Relaxed structures: Fm-3m Al(100) on P-4m2 AlInP2(001) [zincblende (100)]

4 cells of Al(100) on 2 of AlInP2(001), with [01-1] along [110]; the film is strained by +0.5% and +0.5% in the plane and −0.5% along its normal. The learned potential PET-MAD placed the film on the substrate, for up to three pairs of terminations. DFT then relaxed up to 6 Å on each side of the interface, with the rest of the substrate held and the rest of the film rigid, and the same atoms of each slab alone.

The interface (Al32In8P16), relaxed in r2SCAN+rVV10:
56
Lattice="3.9996 3.9996 0 -3.9996 3.9996 0 0 0 46.08" pbc="T T F"
In -0.004 0.006 6.656
P -0.002 2.36 6.958
P -0.002 5.654 6.958
Al 1.999 2.001 8.319
Al 1.997 5.999 8.316
P -2.015 4.001 9.636
P 2.019 3.999 9.638
In 0 0 11.181
In 0 4 11.181
P 0 2 12.731
P 0 5.999 12.731
Al -2 2 14.025
Al 2 2 14.025
P -2 4 15.32
P 2 4 15.32
In 0 0 16.869
In 0 4 16.869
P 0 2 18.419
P 0 5.999 18.419
Al -2 2 19.713
Al 2 2 19.713
P -2 4 21.008
P 2 4 21.008
In 0 3.999 22.529
In 0 -0.001 22.578
P 0 2.038 24.102
P 0 5.96 24.102
Al -2 5.998 25.406
Al 2 5.998 25.406
P -2.369 3.998 26.692
P 2.367 3.998 26.693
In -0.001 3.998 27.499
Al -2.288 3.998 29.219
Al 2.287 3.998 29.219
Al -0.001 2.109 29.555
Al -0.001 5.887 29.555
Al 1.999 1.999 31.384
Al 3.999 3.998 31.445
Al 1.999 5.998 31.384
Al -0.001 3.998 31.471
Al -0.001 1.986 33.517
Al -1.992 3.999 33.466
Al 1.99 3.999 33.466
Al -0.001 6.011 33.517
Al 1.999 1.999 35.511
Al -0.001 3.999 35.511
Al 3.999 3.999 35.511
Al 1.999 5.999 35.511
Al -0.001 1.998 37.515
Al -2.001 3.998 37.515
Al 1.999 3.998 37.515
Al -0.001 5.998 37.515
Al 0 3.997 39.536
Al -2 5.996 39.536
Al 2 5.996 39.536
Al 0 7.996 39.536

The strained slab of Fm-3m Al(100) alone (Al24), relaxed in r2SCAN+rVV10:
24
Lattice="3.9996 3.9996 0 -3.9996 3.9996 0 0 0 24" pbc="T T F"
Al 0 2.002 6.85
Al -2 4.002 6.85
Al 2 4.002 6.85
Al 0 6.001 6.85
Al 0 0.002 8.877
Al -2 2.002 8.877
Al 2 2.002 8.877
Al 0 4.002 8.877
Al -0.001 2.002 10.943
Al -2 4.001 10.943
Al 1.999 4.001 10.943
Al -0.001 6.001 10.943
Al -0.001 0.002 13.006
Al -2.001 2.002 13.006
Al 1.999 2.002 13.006
Al -0.001 4.001 13.006
Al -0.001 2.001 15.01
Al -2.001 4 15.01
Al 1.999 4 15.01
Al -0.001 6 15.01
Al 0 0 17.031
Al -2 1.999 17.031
Al 2 1.999 17.031
Al 0 3.999 17.031
